Relaxed structures: GaSb/Al0.0625Ga0.9375Sb on GaSb(110)

Each layer is strained to the substrate's lattice, and an alloy is one quasirandom cell.

A superlattice of the two layers (Al2Ga62Sb64), relaxed in r2SCAN:
128
Lattice="8.6394 0 0 0 12.218 0 0 0 34.5766" pbc="T T T"
Ga 0 0 1.081
Ga 4.32 0 1.08
Sb 2.16 4.581 1.077
Sb 6.48 4.581 1.077
Ga 0 6.109 1.08
Ga 4.32 6.109 1.081
Sb 2.16 10.691 1.076
Sb 6.479 10.691 1.076
Sb 0 1.527 3.24
Sb 4.32 1.527 3.24
Ga 2.16 3.055 3.238
Ga 6.48 3.055 3.238
Sb 0 7.637 3.239
Sb 4.32 7.637 3.239
Ga 2.16 9.164 3.237
Ga 6.48 9.164 3.237
Ga 0 0 5.4
Ga 4.32 0 5.4
Sb 2.16 4.582 5.398
Sb 6.48 4.582 5.398
Ga 0 6.109 5.4
Ga 4.32 6.109 5.4
Sb 2.16 10.691 5.398
Sb 6.48 10.691 5.398
Sb 0 1.528 7.559
Sb 4.32 1.527 7.559
Ga 2.16 3.055 7.557
Ga 6.48 3.055 7.557
Sb 0 7.636 7.559
Sb 4.32 7.636 7.559
Ga 2.16 9.164 7.558
Ga 6.48 9.164 7.558
Ga 0 0 9.718
Ga 4.32 0 9.72
Sb 2.16 4.582 9.718
Sb 6.479 4.582 9.718
Ga 0 6.109 9.72
Ga 4.32 6.109 9.719
Sb 2.16 10.691 9.718
Sb 6.479 10.691 9.718
Sb 0 1.527 11.876
Sb 4.32 1.527 11.88
Ga 2.16 3.055 11.877
Ga 6.48 3.055 11.877
Sb 0 7.636 11.88
Sb 4.32 7.637 11.879
Ga 2.16 9.164 11.878
Ga 6.48 9.164 11.878
Ga 0 0 14.034
Ga 4.32 0 14.041
Sb 2.161 4.583 14.036
Sb 6.479 4.583 14.036
Ga 0 6.109 14.04
Ga 4.32 6.109 14.038
Sb 2.16 10.69 14.039
Sb 6.479 10.69 14.039
Sb 0 1.535 16.189
Sb 4.32 1.526 16.202
Ga 2.162 3.059 16.196
Ga 6.477 3.059 16.196
Sb 0 7.635 16.202
Sb 4.32 7.632 16.198
Ga 2.162 9.16 16.198
Ga 6.477 9.16 16.198
Al 0 0.001 18.36
Sb 2.16 4.581 18.36
Sb 6.48 4.581 18.36
Ga 0 6.109 18.365
Ga 4.32 6.109 18.363
Sb 2.167 10.682 18.361
Sb 6.472 10.682 18.361
Ga 4.32 12.216 18.364
Sb 0 1.534 20.531
Sb 4.32 1.526 20.525
Ga 2.162 3.058 20.524
Ga 6.477 3.058 20.524
Sb 0 7.636 20.526
Sb 4.32 7.631 20.527
Ga 2.163 9.16 20.525
Ga 6.476 9.16 20.525
Ga 0 0.002 22.687
Ga 4.32 0 22.688
Sb 2.162 4.584 22.684
Sb 6.477 4.584 22.684
Ga 0 6.11 22.689
Ga 4.32 6.109 22.688
Sb 2.16 10.69 22.684
Sb 6.48 10.69 22.684
Sb 0 1.536 24.84
Sb 4.32 1.526 24.85
Ga 2.163 3.059 24.843
Ga 6.477 3.059 24.843
Sb 0 7.636 24.85
Sb 4.32 7.631 24.847
Ga 2.164 9.16 24.843
Ga 6.476 9.16 24.843
Al 0 0.001 27.01
Sb 2.16 4.581 27.008
Sb 6.48 4.581 27.008
Ga 0 6.109 27.012
Ga 4.32 6.108 27.013
Sb 2.167 10.682 27.008
Sb 6.472 10.682 27.008
Ga 4.32 12.215 27.012
Sb 0 1.534 29.183
Sb 4.32 1.526 29.173
Ga 2.162 3.058 29.173
Ga 6.477 3.058 29.173
Sb 0 7.636 29.173
Sb 4.32 7.632 29.176
Ga 2.163 9.16 29.172
Ga 6.476 9.16 29.172
Ga 0 0.002 31.341
Ga 4.32 0 31.336
Sb 2.161 4.584 31.333
Sb 6.478 4.584 31.333
Ga 0 6.11 31.336
Ga 4.32 6.109 31.337
Sb 2.16 10.691 31.331
Sb 6.48 10.691 31.331
Sb 0 1.529 33.498
Sb 4.32 1.527 33.496
Ga 2.161 3.056 33.492
Ga 6.479 3.056 33.492
Sb 0 7.637 33.496
Sb 4.32 7.636 33.496
Ga 2.161 9.164 33.491
Ga 6.478 9.164 33.491
